Orthorhombic RaSr2PdO5 from first principles

RaSr2PdO5 was built from BaSr2PdO5 (Immm; itself a constructed crystal) by replacing Ba by Ra.

Method
VASP relaxed the cell in r2SCAN, with PBE PAW potentials (O, Sr_sv, Pd, Ra_sv), a 520 eV cutoff, Gaussian smearing of 0.1 eV. That geometry also served for r2SCAN-L (VASP). A copy was also relaxed with PBEsol (VASP) and the machine-learned potential PET-MAD-S 1.6.

Computing times, on virtual CPUs of a shared Intel Xeon server
Method | k-points | One run
r2SCAN (VASP) | 8×8×8 | 3.2 min on 8 CPUs
PBEsol (VASP) | 8×8×8 | 4.5 min on 2 CPUs
r2SCAN-L (VASP) | 8×8×8 | 5.9 min on 4 CPUs
PET-MAD-S 1.6 | n/a | under 1 s on 1 CPU
One run is the wall time to compute the 9-atom cell from scratch, at fixed geometry with those k-points, plus any analysis of its bands, orbitals and charges, which differs between methods.

r2SCAN-L is an orbital-free form of r2SCAN, which takes the density's Laplacian in place of the kinetic energy density. The density of states is a broadened average over interpolated bands, and can be 20% or more from the value at the Fermi level itself.

Structure
The crystal is orthorhombic (Immm). Its primitive cell in POSCAR format:
RaSr2PdO5
1.0
-3.9892 0 0
0 6.0308 0
1.9946 -3.0154 -5.8608
O Sr Pd Ra
5 2 1 1
Direct
0 0.5 0
0.6288 0.8603 0.2576
0.3712 0.1397 0.7424
0.6288 0.3973 0.2576
0.3712 0.6027 0.7424
0.2111 0.7111 0.4221
0.7889 0.2889 0.5779
0.5 0.5 0
0 0 0

Properties
Property | Method and value
Formation energy (eV/atom) | r2SCAN gives −2.257, PBEsol gives −2.118
Volume per atom (Å³) | r2SCAN gives 15.67, PBEsol gives 15.30, PET-MAD-S 1.6 gives 15.60
Bulk modulus (GPa) | PET-MAD-S 1.6 gives 97
Density of states at E_F (states/eV per atom) | r2SCAN gives 0.22, PBEsol gives 0.43, r2SCAN-L gives 0.35

It has no band gap in r2SCAN, and the states at the Fermi level are mainly Pd d and O p.

Stability
At 0 K, PET-MAD-S 1.6 finds it unstable, with imaginary vibration at the zone centre (down to 239i cm⁻¹).